Relaxed surfaces of Ho2Zn6Si3 (P-62m)

Miller indices refer to the conventional cell with roughly a = 7.4 Å, c = 4.0 Å. A slab's termination, or an adsorbate's site, needn't be the most stable one. Unless it was free, the lattice is the bulk crystal's, which may come from another functional.

A (11-21) slab (8 Ho, 12 Si and 24 Zn atoms), relaxed in RPBE with the first 22 atoms held:
44
Lattice="8.5395 0 0 -1.4451 8.4163 0 0 0 25.2079" pbc="T T F"
Zn 3.173 1.801 10.448
Zn 7.519 1.775 10.417
Zn 1.238 3.432 10.448
Zn 0.477 7.711 10.417
Zn 3.806 4.515 10.735
Ho 7.094 5.039 10.98
Ho 3.766 7.845 10.98
Si 5.37 2.497 11.304
Si 1.552 5.715 11.304
Si 6.763 8.024 11.707
Zn 1.238 1.469 12.045
Zn 3.806 1.529 13.163
Zn 0.863 4.009 13.163
Zn 5.056 4.035 13.195
Zn 3.121 5.666 13.195
Zn 5.689 6.749 13.481
Ho 7.094 1.663 13.727
Ho 0.438 7.273 13.727
Si 7.253 4.731 14.05
Si 3.435 7.949 14.05
Si 1.552 1.841 14.454
Zn 3.121 3.703 14.791
Zn 7.719 1.131 7.463
Zn -0.192 7.799 7.463
Zn 7.248 5.583 7.787
Zn 4.276 8.088 7.787
Zn 1.638 1.943 8.075
Si 3.432 0.252 8.421
Ho 5.292 2.705 8.429
Si -0.333 3.425 8.421
Ho 1.771 5.674 8.429
Si 4.805 5.701 8.663
Zn 6.429 7.627 9.297
Zn 5.667 3.539 15.913
Zn 2.529 6.184 15.913
Zn 6.985 6.276 16.043
Zn 5.003 7.946 16.043
Zn 0.443 0.526 16.264
Ho 3.752 1.066 16.35
Ho 0.416 3.878 16.35
Si 6.892 1.721 16.974
Si 0.53 7.084 16.974
Zn 4.823 5.722 17.221
Si 3.301 3.916 17.292

A (11-21) slab (8 Ho, 12 Si and 24 Zn atoms), relaxed in RPBE with the first 22 atoms held:
44
Lattice="8.5395 0 0 -1.4451 8.4163 0 0 0 25.2079" pbc="T T F"
Zn 7.719 1.131 6.213
Zn -0.192 7.799 6.213
Zn 7.248 5.583 6.537
Zn 4.276 8.088 6.537
Zn 1.638 1.943 6.825
Si 3.432 0.252 7.171
Ho 5.292 2.705 7.179
Si -0.333 3.425 7.171
Ho 1.771 5.674 7.179
Si 4.805 5.701 7.413
Zn 6.429 7.627 8.047
Zn 3.173 1.801 9.198
Zn 7.519 1.775 9.167
Zn 1.238 3.432 9.198
Zn 0.477 7.711 9.167
Zn 3.806 4.515 9.485
Ho 7.094 5.039 9.73
Ho 3.766 7.845 9.73
Si 5.37 2.497 10.054
Si 1.552 5.715 10.054
Si 6.763 8.024 10.457
Zn 1.238 1.469 10.795
Zn 3.827 1.535 11.945
Zn 0.865 4.032 11.945
Zn 5.072 4.061 11.929
Zn 3.144 5.686 11.929
Zn 5.754 6.826 12.346
Ho 7.105 1.668 12.454
Ho 0.441 7.285 12.454
Si 7.221 4.772 12.868
Si 3.482 7.924 12.868
Si 1.569 1.861 13.215
Zn 3.165 3.755 13.583
Zn 5.678 3.545 14.675
Zn 2.533 6.196 14.675
Zn 7.005 6.303 14.865
Zn 5.027 7.971 14.865
Zn 0.463 0.549 15.017
Ho 3.763 1.086 15.113
Ho 0.433 3.892 15.113
Si 6.92 1.751 15.742
Si 0.555 7.116 15.742
Zn 4.835 5.736 16.02
Si 3.315 3.932 16.075

A (11-21) slab with H added as an adsorbate (1 H, 8 Ho, 12 Si and 24 Zn atoms), relaxed in RPBE with the first 22 atoms held:
45
Lattice="8.5395 0 0 -1.4451 8.4163 0 0 0 25.2079" pbc="T T F"
Si 3.301 3.916 6.666
Zn 4.823 5.722 6.737
Si 6.892 1.721 6.984
Si 0.53 7.084 6.984
Ho 3.752 1.066 7.608
Ho 0.416 3.878 7.608
Zn 0.443 0.526 7.694
Zn 6.985 6.276 7.915
Zn 5.003 7.946 7.915
Zn 5.667 3.539 8.045
Zn 2.529 6.184 8.045
Zn 3.121 3.703 9.167
Si 1.552 1.841 9.504
Si 7.253 4.731 9.908
Si 3.435 7.949 9.908
Ho 7.094 1.663 10.231
Ho 0.438 7.273 10.231
Zn 5.689 6.749 10.477
Zn 3.806 1.529 10.795
Zn 0.863 4.009 10.795
Zn 5.056 4.035 10.763
Zn 3.121 5.666 10.763
Zn 1.215 1.441 11.906
Si 6.752 8.01 12.25
Si 5.34 2.499 12.676
Si 1.559 5.686 12.676
Ho 7.06 5.051 12.96
Ho 3.783 7.813 12.96
Zn 3.869 4.589 13.28
Zn 3.133 1.715 13.505
Zn 1.16 3.378 13.505
Zn 7.485 1.733 13.589
Zn 0.441 7.671 13.589
Zn 6.457 7.66 14.683
Si 4.877 5.786 15.271
Si 3.41 0.235 15.511
Si -0.345 3.4 15.511
Ho 5.107 2.803 15.606
Ho 1.898 5.508 15.606
Zn 1.897 2.25 16.031
Zn 7.329 5.6 16.168
Zn 4.279 8.171 16.168
Zn 7.765 1.182 16.494
Zn -0.149 7.853 16.494
H 2.991 3.549 16.575

A (11-21) slab with H added as an adsorbate (1 H, 8 Ho, 12 Si and 24 Zn atoms), relaxed in RPBE with the first 22 atoms held:
45
Lattice="8.5395 0 0 -1.4451 8.4163 0 0 0 25.2079" pbc="T T F"
Zn 7.719 1.131 6.213
Zn -0.192 7.799 6.213
Zn 7.248 5.583 6.537
Zn 4.276 8.088 6.537
Zn 1.638 1.943 6.825
Si 3.432 0.252 7.171
Ho 5.292 2.705 7.179
Si -0.333 3.425 7.171
Ho 1.771 5.674 7.179
Si 4.805 5.701 7.413
Zn 6.429 7.627 8.047
Zn 3.173 1.801 9.198
Zn 7.519 1.775 9.167
Zn 1.238 3.432 9.198
Zn 0.477 7.711 9.167
Zn 3.806 4.515 9.485
Ho 7.094 5.039 9.73
Ho 3.766 7.845 9.73
Si 5.37 2.497 10.054
Si 1.552 5.715 10.054
Si 6.763 8.024 10.457
Zn 1.238 1.469 10.795
Zn 3.828 1.531 11.928
Zn 0.88 4.023 11.942
Zn 5.065 4.065 11.931
Zn 3.131 5.689 11.945
Zn 5.765 6.866 12.383
Ho 0.424 7.283 12.438
Ho 7.114 1.652 12.481
Si 7.236 4.769 12.817
Si 3.445 7.929 12.882
Si 1.576 1.832 13.222
Zn 3.159 3.761 13.591
Zn 5.718 3.602 14.659
Zn 2.572 6.236 14.766
Zn 6.989 6.315 14.799
Zn 5.011 7.975 14.862
Zn 0.423 0.613 15.076
Ho 3.825 1.176 15.108
Ho 0.4 3.848 15.077
Si 6.864 1.763 15.79
Si 0.556 7.218 15.759
Zn 4.888 5.713 16.033
Si 3.254 4 16.08
H 0.447 6.708 17.182

A (11-21) slab (8 Ho, 12 Si and 24 Zn atoms), relaxed in RPBE with the first 22 atoms held:
44
Lattice="8.5395 0 0 -1.4451 8.4163 0 0 0 25.2079" pbc="T T F"
Si 3.301 3.916 6.666
Zn 4.823 5.722 6.737
Si 6.892 1.721 6.984
Si 0.53 7.084 6.984
Ho 3.752 1.066 7.608
Ho 0.416 3.878 7.608
Zn 0.443 0.526 7.694
Zn 6.985 6.276 7.915
Zn 5.003 7.946 7.915
Zn 5.667 3.539 8.045
Zn 2.529 6.184 8.045
Zn 3.121 3.703 9.167
Si 1.552 1.841 9.504
Si 7.253 4.731 9.908
Si 3.435 7.949 9.908
Ho 7.094 1.663 10.231
Ho 0.438 7.273 10.231
Zn 5.689 6.749 10.477
Zn 3.806 1.529 10.795
Zn 0.863 4.009 10.795
Zn 5.056 4.035 10.763
Zn 3.121 5.666 10.763
Zn 1.23 1.459 11.93
Si 6.752 8.01 12.245
Si 5.369 2.502 12.67
Si 1.557 5.715 12.67
Ho 7.063 5.069 12.978
Ho 3.801 7.818 12.978
Zn 3.839 4.554 13.352
Zn 3.17 1.732 13.521
Zn 1.17 3.417 13.521
Zn 7.518 1.713 13.612
Zn 0.416 7.7 13.612
Zn 6.421 7.617 14.676
Si 4.811 5.707 15.384
Si 3.439 0.251 15.575
Ho 5.282 2.693 15.56
Si -0.335 3.431 15.575
Ho 1.76 5.661 15.56
Zn 1.645 1.952 15.89
Zn 7.254 5.591 16.219
Zn 4.283 8.095 16.219
Zn 7.735 1.132 16.531
Zn -0.194 7.815 16.531

A (20-21) slab with Zn3 beyond the crystal's formula (8 Ho, 12 Si and 27 Zn atoms), relaxed in r2SCAN:
47
Lattice="7.3864 0 0 3.6932 10.1637 0 0 0 25.7282" pbc="T T F"
Zn 9.038 5.83 7.943
Si 6.058 3.095 8.344
Zn 8.437 3.532 8.307
Zn 7.596 7.857 8.299
Zn 6.662 5.431 8.667
Ho 7.381 0.489 8.896
Si 2.803 7.677 8.921
Zn 5.201 7.819 9.156
Zn 6.603 9.925 9.301
Si 2.365 2.045 9.636
Ho 3.813 4.717 9.587
Zn 4.842 1.793 10.014
Zn 8.83 9.225 10.284
Zn 8.547 6.566 10.672
Si 6.05 6.153 10.973
Ho 7.393 3.449 11.254
Zn 6.735 8.441 11.383
Zn 1.56 0.558 11.606
Si 6.513 0.58 11.613
Zn 2.993 2.836 11.863
Ho 3.742 7.875 12.006
Si 2.339 5.154 12.183
Zn 4.834 4.843 12.616
Zn 5.131 2.112 12.864
Zn 8.527 9.545 13.112
Si 6.032 9.234 13.546
Ho 7.435 6.513 13.722
Zn 2.993 1.387 13.865
Si 6.513 3.643 14.115
Zn 1.56 3.666 14.122
Zn 3.042 5.947 14.345
Ho 7.393 0.775 14.474
Si 9.743 8.235 14.756
Zn 4.854 7.821 15.056
Zn 5.137 5.162 15.444
Zn 4.842 2.431 15.714
Si 2.365 2.179 16.092
Ho 7.507 9.67 16.141
Zn 2.91 4.463 16.427
Zn 8.894 6.569 16.572
Ho 7.381 3.735 16.832
Si 6.496 6.71 16.807
Zn 10.355 8.956 17.061
Zn 1.051 0.692 17.421
Si 6.058 1.129 17.384
Zn 3.903 6.53 17.429
Zn 5.345 8.557 17.785

A (20-21) slab with Si2Zn beyond the crystal's formula (8 Ho, 14 Si and 25 Zn atoms), relaxed in r2SCAN:
47
Lattice="7.3864 0 0 3.6932 10.1637 0 0 0 25.7282" pbc="T T F"
Si 9 5.9 7.976
Zn 7.591 7.879 8.204
Si 6.049 3.112 8.304
Zn 8.422 3.56 8.396
Zn 6.631 5.44 8.748
Ho 7.381 0.49 8.882
Si 2.836 7.692 8.98
Zn 5.222 7.787 9.153
Zn 6.614 9.908 9.281
Si 2.397 2.045 9.618
Ho 3.797 4.751 9.595
Zn 4.864 1.792 10.002
Zn 8.823 9.214 10.307
Zn 8.552 6.48 10.583
Si 6.013 6.161 11.018
Ho 7.403 3.447 11.253
Zn 6.725 8.451 11.38
Zn 1.561 0.573 11.609
Si 6.521 0.575 11.612
Zn 3.009 2.838 11.863
Ho 3.754 7.869 12.037
Si 2.338 5.15 12.183
Zn 4.821 4.823 12.636
Zn 5.144 2.112 12.864
Zn 8.515 9.564 13.092
Si 6.031 9.238 13.546
Ho 7.447 6.519 13.691
Zn 3.009 1.386 13.866
Si 6.521 3.649 14.116
Zn 1.561 3.65 14.12
Zn 3.031 5.936 14.348
Ho 7.403 0.776 14.475
Si 9.706 8.227 14.711
Zn 4.859 7.908 15.145
Zn 5.13 5.174 15.421
Zn 4.864 2.432 15.726
Si 2.397 2.179 16.11
Ho 7.491 9.637 16.133
Zn 2.921 4.479 16.447
Zn 8.915 6.601 16.576
Si 6.529 6.696 16.748
Ho 7.381 3.734 16.847
Zn 10.324 8.948 16.98
Zn 1.036 0.664 17.332
Si 6.049 1.112 17.424
Zn 3.898 6.508 17.525
Si 5.306 8.488 17.752

A (20-21) slab with Ho2Si5Zn5 beyond the crystal's formula (8 Ho, 14 Si and 23 Zn atoms), relaxed in r2SCAN:
45
Lattice="7.3864 0 0 3.6932 10.1637 0 0 0 25.2819" pbc="T T F"
Si 5.156 9.965 7.88
Si 9.77 7.111 8.129
Zn 4.764 7.597 8.194
Zn 10.281 9.486 8.471
Ho 3.679 4.47 8.652
Si 2.777 1.514 8.778
Zn 5.188 1.639 8.943
Zn 6.558 3.713 9.039
Si 6.065 6.023 9.432
Ho 7.459 8.769 9.358
Zn 8.528 5.785 9.773
Zn 1.402 3.052 10.031
Zn 1.094 0.352 10.385
Si 5.972 0.016 10.767
Ho 3.67 7.472 11.036
Zn 6.686 2.305 11.1
Si 2.77 4.588 11.389
Zn 5.19 4.629 11.416
Zn 6.672 6.872 11.643
Ho 3.711 1.719 11.861
Si 6.007 9.181 12
Zn 8.481 8.855 12.408
Zn 8.798 6.138 12.641
Zn 8.481 3.421 12.874
Si 6.007 3.095 13.282
Ho 7.404 0.393 13.42
Zn 6.672 5.404 13.639
Zn 5.19 7.647 13.866
Si 10.156 7.687 13.893
Ho 3.67 4.803 14.246
Zn 6.686 9.971 14.182
Si 2.278 2.095 14.514
Zn 4.788 1.759 14.897
Zn 8.788 9.224 15.251
Zn 8.528 6.49 15.509
Si 6.065 6.253 15.85
Ho 7.459 3.507 15.924
Zn 6.558 8.562 16.243
Zn 1.495 0.473 16.339
Si 6.47 0.598 16.504
Ho 3.679 7.805 16.63
Zn 2.895 2.79 16.811
Zn 4.764 4.679 17.087
Si 2.383 5.165 17.153
Si 5.156 2.311 17.402

A (20-21) slab with Si2 beyond the crystal's formula (16 Ho, 26 Si and 48 Zn atoms), relaxed in r2SCAN:
90
Lattice="7.3864 0 0 0 20.3275 0 0 0 25.2819" pbc="T T F"
Zn 5.052 10.125 7.891
Si 1.484 20.112 7.882
Si 6.098 17.269 8.116
Si 2.278 7.056 8.161
Zn 4.616 7.662 8.162
Zn 1.091 17.745 8.184
Zn 2.743 9.418 8.309
Zn 6.606 19.644 8.468
Ho 3.63 4.484 8.656
Ho 0.026 14.631 8.655
Si 2.792 1.505 8.77
Zn 1.618 11.735 8.837
Si 6.556 11.711 8.809
Zn 5.204 1.649 8.908
Zn 2.899 13.87 9.037
Zn 6.531 3.762 9.058
Si 5.973 6.091 9.384
Ho 0.038 8.789 9.393
Si 2.409 16.189 9.429
Ho 3.785 18.932 9.363
Zn 1.041 5.731 9.759
Zn 4.87 15.94 9.758
Zn 1.389 3.045 9.997
Zn 5.131 13.238 10.031
Zn 1.1 0.349 10.38
Zn 4.86 10.654 10.53
Si 2.384 10.148 10.726
Si 5.989 0.022 10.758
Ho 0 17.653 11.028
Zn 6.701 2.301 11.087
Ho 3.62 7.45 11.055
Zn 3.014 12.461 11.105
Si 2.74 4.576 11.393
Zn 5.166 4.619 11.413
Zn 1.531 14.826 11.434
Si 6.5 14.757 11.4
Zn 6.636 6.86 11.621
Zn 3.011 17.042 11.644
Ho 3.702 1.721 11.803
Ho 0.068 11.883 11.811
Si 6.002 9.174 12.022
Si 2.324 19.348 12.002
Zn 1.104 8.878 12.378
Zn 4.812 19.045 12.421
Zn 1.374 6.138 12.641
Zn 5.133 16.302 12.641
Zn 1.104 3.398 12.904
Zn 4.812 13.559 12.861
Si 6.002 3.102 13.26
Si 2.324 13.255 13.28
Ho 0.068 0.393 13.47
Ho 3.702 10.555 13.479
Zn 3.011 15.562 13.638
Zn 6.636 5.416 13.661
Zn 1.531 17.777 13.848
Si 2.74 7.7 13.889
Zn 5.166 7.656 13.869
Si 6.5 17.846 13.882
Ho 3.62 4.826 14.227
Zn 6.701 9.974 14.195
Zn 3.014 20.142 14.177
Ho 0 14.95 14.254
Si 5.989 12.253 14.524
Si 2.384 2.128 14.556
Zn 4.86 1.622 14.752
Zn 1.1 11.926 14.902
Zn 1.389 9.231 15.285
Zn 5.131 19.365 15.251
Zn 1.041 6.545 15.523
Zn 4.87 16.663 15.524
Ho 0.038 3.487 15.889
Si 5.973 6.184 15.898
Ho 3.785 13.671 15.919
Si 2.409 16.415 15.853
Zn 6.531 8.514 16.224
Zn 2.899 18.733 16.245
Zn 1.618 0.541 16.445
Zn 5.204 10.627 16.374
Si 6.556 0.564 16.473
Si 2.792 10.771 16.512
Ho 3.63 7.791 16.626
Ho 0.026 17.973 16.627
Zn 6.606 12.96 16.814
Zn 2.743 2.858 16.973
Zn 4.616 4.614 17.12
Si 2.278 5.22 17.121
Zn 1.091 14.858 17.098
Si 6.098 15.335 17.166
Zn 5.052 2.15 17.391
Si 1.484 12.491 17.4

A (20-21) slab with Zn beyond the crystal's formula (8 Ho, 12 Si and 25 Zn atoms), relaxed in r2SCAN:
45
Lattice="7.3864 0 0 3.6932 10.1637 0 0 0 25.2819" pbc="T T F"
Zn 5.061 10.125 7.896
Si 9.69 7.056 8.16
Zn 4.635 7.659 8.168
Zn 10.136 9.427 8.274
Ho 3.663 4.486 8.658
Si 2.88 1.539 8.8
Zn 5.328 1.581 8.794
Zn 6.558 3.757 9.055
Si 6.004 6.095 9.381
Ho 7.457 8.793 9.408
Zn 8.462 5.738 9.764
Zn 1.421 3.069 9.991
Zn 1.172 0.485 10.536
Si 9.792 10.151 10.709
Zn 6.72 2.297 11.085
Ho 3.644 7.471 11.054
Si 2.777 4.581 11.401
Zn 5.2 4.642 11.42
Zn 6.666 6.862 11.622
Ho 3.763 1.724 11.75
Si 6.024 9.175 12.024
Zn 8.524 8.92 12.408
Zn 8.788 6.138 12.641
Zn 8.524 3.356 12.874
Si 6.024 3.1 13.258
Ho 7.456 0.388 13.532
Zn 6.666 5.413 13.66
Zn 5.2 7.634 13.862
Si 10.164 7.694 13.881
Ho 3.644 4.805 14.227
Zn 6.72 9.978 14.197
Si 2.405 2.124 14.573
Zn 4.865 1.627 14.746
Zn 8.807 9.206 15.291
Zn 8.462 6.538 15.518
Ho 7.457 3.483 15.874
Si 6.004 6.18 15.901
Zn 6.558 8.519 16.227
Zn 1.635 0.531 16.488
Si 6.573 0.572 16.482
Ho 3.663 7.789 16.624
Zn 2.75 2.848 17.008
Zn 4.635 4.617 17.114
Si 2.303 5.219 17.122
Zn 5.061 2.151 17.386

A (20-21) slab with Ho2Si9Zn2 beyond the crystal's formula (16 Ho, 30 Si and 44 Zn atoms), relaxed in r2SCAN:
90
Lattice="7.3864 0 0 0 20.3275 0 0 0 25.2819" pbc="T T F"
Si 5.18 9.945 7.85
Si 1.381 20.123 7.935
Si 2.377 7.096 8.121
Si 6.189 17.313 8.102
Zn 4.763 7.58 8.187
Si 1.101 17.774 8.292
Zn 6.472 19.732 8.448
Zn 2.916 9.474 8.458
Ho 0.044 14.549 8.634
Ho 3.672 4.449 8.659
Si 2.765 1.47 8.834
Si 6.48 11.669 8.757
Zn 1.518 11.803 8.882
Zn 2.916 13.866 8.899
Zn 5.159 1.651 8.975
Zn 6.543 3.694 9.033
Ho 0.08 8.742 9.344
Si 6.059 6.009 9.431
Si 2.397 16.189 9.432
Ho 3.718 18.946 9.431
Zn 4.89 15.912 9.694
Zn 1.139 5.772 9.77
Zn 1.37 3.046 10.05
Zn 5.097 13.232 9.991
Zn 4.791 10.515 10.346
Zn 1.074 0.402 10.475
Si 2.285 10.199 10.735
Si 5.968 0.003 10.803
Ho 3.67 7.474 11.022
Zn 2.969 12.517 11.044
Ho 0.009 17.648 11.043
Zn 6.65 2.309 11.128
Si 2.763 4.57 11.398
Zn 5.184 4.606 11.419
Zn 1.5 14.754 11.38
Si 6.477 14.764 11.36
Zn 6.663 6.864 11.641
Zn 2.972 17.044 11.673
Ho 0.017 11.884 11.79
Ho 3.709 1.692 11.886
Si 6.002 9.179 11.968
Si 2.307 19.355 12.025
Zn 1.092 8.875 12.387
Zn 4.789 19.005 12.46
Zn 1.41 6.138 12.641
Zn 5.112 16.302 12.641
Zn 4.789 13.598 12.822
Zn 1.092 3.4 12.895
Si 6.002 3.096 13.314
Si 2.307 13.248 13.257
Ho 3.709 10.583 13.395
Ho 0.017 0.391 13.492
Zn 6.663 5.412 13.641
Zn 2.972 15.559 13.609
Si 2.763 7.706 13.884
Zn 5.184 7.67 13.863
Zn 1.5 17.849 13.902
Si 6.477 17.839 13.922
Zn 6.65 9.967 14.154
Ho 0.009 14.955 14.239
Zn 2.969 20.086 14.238
Ho 3.67 4.801 14.26
Si 2.285 2.077 14.547
Si 5.968 12.272 14.479
Zn 1.074 11.873 14.807
Zn 4.791 1.761 14.936
Zn 1.37 9.229 15.232
Zn 5.097 19.371 15.291
Zn 1.139 6.503 15.511
Zn 4.89 16.691 15.588
Si 2.397 16.415 15.849
Ho 0.08 3.534 15.938
Si 6.059 6.266 15.851
Ho 3.718 13.657 15.851
Zn 6.543 8.582 16.249
Zn 5.159 10.625 16.307
Zn 1.518 0.473 16.4
Si 2.765 10.805 16.448
Zn 2.916 18.737 16.383
Si 6.48 0.607 16.525
Ho 3.672 7.826 16.623
Ho 0.044 18.054 16.648
Zn 2.916 2.801 16.824
Zn 6.472 12.872 16.834
Si 1.101 14.829 16.989
Zn 4.763 4.696 17.095
Si 2.377 5.18 17.161
Si 6.189 15.29 17.18
Si 1.381 12.48 17.347
Si 5.18 2.331 17.432

A (20-21) slab with Si3Zn11 beyond the crystal's formula (6 Ho, 12 Si and 29 Zn atoms), relaxed in r2SCAN:
47
Lattice="7.3864 0 0 3.6932 10.1637 0 0 0 27.2002" pbc="T T F"
Zn 4.638 0.994 8.74
Zn 8.854 5.84 8.749
Zn 7.595 8.019 8.945
Si 5.881 3.102 9.122
Zn 8.276 3.521 9.091
Zn 6.433 5.482 9.171
Si 10.126 7.55 9.752
Zn 5.16 7.712 9.856
Zn 6.434 9.948 9.917
Si 2.319 2.073 10.366
Ho 3.69 4.724 10.373
Zn 8.893 9.329 10.851
Zn 4.834 2.045 11.073
Zn 8.525 6.546 11.492
Si 6.047 6.117 11.672
Ho 7.349 3.454 12.024
Zn 6.748 8.456 11.963
Zn 1.485 0.594 12.226
Si 6.45 0.571 12.323
Zn 2.888 2.847 12.626
Ho 3.7 7.833 12.747
Si 2.31 5.143 13.063
Zn 4.821 4.883 13.391
Zn 5.072 2.112 13.6
Zn 8.514 9.505 13.809
Si 6.003 9.244 14.137
Ho 7.394 6.554 14.453
Zn 2.888 1.376 14.574
Si 6.45 3.653 14.877
Zn 1.485 3.629 14.974
Ho 7.349 0.77 15.176
Zn 3.055 5.932 15.237
Si 9.74 8.27 15.528
Zn 4.832 7.842 15.708
Zn 4.834 2.178 16.127
Zn 5.2 5.059 16.349
Si 2.319 2.15 16.834
Ho 7.383 9.664 16.827
Zn 2.741 4.439 17.283
Zn 8.853 6.676 17.344
Si 6.432 6.838 17.449
Zn 10.126 8.906 18.029
Zn 0.89 0.703 18.109
Si 5.881 1.122 18.078
Zn 3.901 6.368 18.255
Zn 4.638 3.23 18.461
Zn 5.161 8.547 18.451

A (20-21) slab with SiZn11 beyond the crystal's formula (6 Ho, 10 Si and 29 Zn atoms), relaxed in r2SCAN:
45
Lattice="7.3864 0 0 3.6932 10.1637 0 0 0 27.2002" pbc="T T F"
Zn 9.172 5.951 8.531
Zn 7.712 7.984 9.078
Zn 8.578 3.773 9.186
Zn 6.766 5.616 9.305
Zn 6.133 3.253 9.421
Si 2.857 7.649 9.781
Zn 5.268 7.731 9.838
Zn 6.546 9.958 10.071
Si 2.31 2.053 10.367
Ho 3.761 4.787 10.423
Zn 4.778 1.852 10.872
Zn 8.929 9.325 10.881
Zn 8.55 6.417 11.35
Si 6.057 6.101 11.714
Ho 7.434 3.435 12.1
Zn 6.826 8.385 12.063
Zn 1.509 0.606 12.294
Si 6.468 0.602 12.282
Zn 2.959 2.835 12.606
Ho 3.753 7.86 12.709
Si 2.342 5.149 13.022
Zn 4.849 4.831 13.415
Zn 5.101 2.112 13.6
Zn 8.542 9.557 13.785
Si 6.035 9.238 14.178
Ho 7.446 6.528 14.491
Zn 2.959 1.389 14.595
Zn 1.509 3.618 14.906
Si 6.468 3.622 14.918
Ho 7.434 0.789 15.1
Zn 3.133 6.003 15.138
Si 9.75 8.286 15.487
Zn 4.857 7.971 15.851
Zn 4.778 2.371 16.328
Zn 5.236 5.063 16.319
Si 2.31 2.171 16.833
Ho 7.454 9.6 16.777
Zn 2.853 4.429 17.129
Si 6.551 6.739 17.42
Zn 8.961 6.656 17.362
Zn 6.133 0.97 17.779
Zn 10.459 8.771 17.895
Zn 1.192 0.451 18.014
Zn 4.019 6.403 18.123
Zn 5.479 8.436 18.669

A (20-21) slab with Si4Zn beyond the crystal's formula (8 Ho, 16 Si and 25 Zn atoms), relaxed in r2SCAN:
49
Lattice="7.3864 0 0 3.6932 10.1637 0 0 0 26.5781" pbc="T T F"
Si 5.549 8.999 7.585
Zn 7.251 7.458 7.798
Si 9.001 5.934 8.39
Si 6.118 3.086 8.754
Zn 8.501 3.555 8.816
Ho 7.506 0.416 9.193
Zn 6.679 5.355 9.265
Si 2.841 7.618 9.504
Zn 5.233 7.611 9.648
Zn 6.743 9.905 9.553
Ho 3.809 4.708 10.007
Si 2.43 2.04 10.102
Zn 4.909 1.748 10.395
Zn 8.86 9.199 10.672
Zn 8.533 6.508 11.034
Si 6.07 6.139 11.484
Ho 7.442 3.424 11.726
Zn 6.714 8.487 11.709
Zn 1.573 0.549 11.989
Si 6.536 0.556 12.014
Zn 3.025 2.851 12.313
Ho 3.765 7.841 12.453
Si 2.377 5.165 12.652
Zn 4.842 4.798 13.073
Zn 5.17 2.112 13.289
Zn 8.535 9.589 13.505
Si 6.071 9.222 13.927
Ho 7.459 6.546 14.125
Zn 3.025 1.373 14.265
Zn 1.573 3.675 14.589
Si 6.536 3.668 14.564
Ho 7.442 0.8 14.852
Zn 3.021 5.901 14.869
Si 9.763 8.249 15.094
Zn 4.84 7.879 15.544
Zn 5.167 5.188 15.906
Zn 4.909 2.476 16.183
Si 2.43 2.184 16.476
Ho 7.502 9.679 16.571
Zn 8.926 6.777 16.93
Zn 3.05 4.482 17.025
Si 6.534 6.77 17.074
Zn 10.372 9.032 17.313
Ho 7.506 3.808 17.385
Zn 1.115 0.669 17.762
Si 6.118 1.138 17.824
Si 5.308 8.454 18.188
Zn 3.558 6.929 18.781
Si 9.242 5.389 18.993

A (20-21) slab with Ho2Si7Zn3 beyond the crystal's formula (8 Ho, 16 Si and 21 Zn atoms), relaxed in r2SCAN:
45
Lattice="7.3864 0 0 3.6932 10.1637 0 0 0 25.2819" pbc="T T F"
Si 5.091 9.959 7.886
Si 9.881 7.146 8.101
Si 4.794 7.612 8.285
Zn 10.18 9.568 8.429
Ho 3.724 4.378 8.645
Si 2.781 1.468 8.797
Zn 5.182 1.651 8.919
Zn 6.589 3.694 8.921
Si 6.078 6.023 9.43
Ho 7.416 8.771 9.42
Zn 8.573 5.734 9.68
Zn 1.38 3.066 10.004
Zn 1.074 0.405 10.429
Si 5.977 0.021 10.775
Ho 3.705 7.488 11.033
Zn 6.641 2.352 11.075
Si 2.779 4.587 11.369
Zn 5.189 4.586 11.402
Zn 6.665 6.878 11.67
Ho 3.7 1.699 11.815
Si 5.995 9.197 11.992
Zn 8.48 8.866 12.44
Zn 8.805 6.138 12.641
Zn 8.48 3.41 12.842
Si 5.995 3.078 13.29
Ho 7.393 0.413 13.467
Zn 6.665 5.398 13.612
Zn 5.189 7.689 13.88
Si 10.166 7.689 13.913
Ho 3.705 4.787 14.249
Zn 6.641 9.924 14.207
Si 2.284 2.09 14.507
Zn 4.767 1.707 14.853
Zn 8.766 9.209 15.278
Zn 8.573 6.542 15.602
Ho 7.416 3.505 15.862
Si 6.078 6.252 15.852
Zn 1.489 0.461 16.363
Zn 6.589 8.582 16.361
Si 6.474 0.644 16.485
Ho 3.724 7.898 16.637
Zn 2.794 2.707 16.853
Si 4.794 4.664 16.997
Si 2.494 5.129 17.181
Si 5.091 2.316 17.396

A (20-21) slab with Ho2Si7Zn5 beyond the crystal's formula (8 Ho, 16 Si and 23 Zn atoms), relaxed in r2SCAN:
47
Lattice="7.3864 0 0 3.6932 10.1637 0 0 0 25.7282" pbc="T T F"
Si 8.798 8.719 7.711
Si 8.811 6.204 8.025
Si 6.063 3.12 8.365
Zn 8.433 3.653 8.371
Ho 7.283 0.365 8.799
Zn 6.588 5.46 8.791
Zn 6.761 9.816 8.952
Zn 5.308 7.776 9.09
Si 2.899 7.614 9.24
Si 2.38 1.976 9.541
Ho 3.742 4.769 9.565
Zn 4.829 1.846 10.054
Zn 8.75 9.153 10.399
Zn 8.405 6.48 10.621
Si 5.912 6.171 11.038
Ho 7.33 3.434 11.274
Zn 6.562 8.525 11.289
Zn 1.489 0.624 11.585
Si 6.447 0.57 11.603
Zn 2.931 2.822 11.83
Ho 3.675 7.855 12.094
Si 2.255 5.124 12.216
Zn 4.719 4.8 12.636
Zn 5.06 2.112 12.864
Zn 8.412 9.587 13.092
Si 5.948 9.263 13.513
Ho 7.368 6.533 13.634
Zn 2.931 1.402 13.898
Zn 1.489 3.6 14.143
Si 6.447 3.653 14.125
Zn 2.869 5.863 14.439
Ho 7.33 0.79 14.454
Si 9.605 8.216 14.69
Zn 4.712 7.907 15.107
Zn 5.057 5.234 15.329
Zn 4.829 2.377 15.674
Si 2.38 2.247 16.187
Ho 7.435 9.618 16.163
Si 6.592 6.773 16.488
Zn 9.001 6.611 16.638
Zn 3.068 4.571 16.776
Ho 7.283 3.859 16.93
Zn 10.281 8.928 16.938
Zn 1.047 0.571 17.357
Si 6.063 1.104 17.363
Si 5.118 8.184 17.703
Si 5.105 5.668 18.017
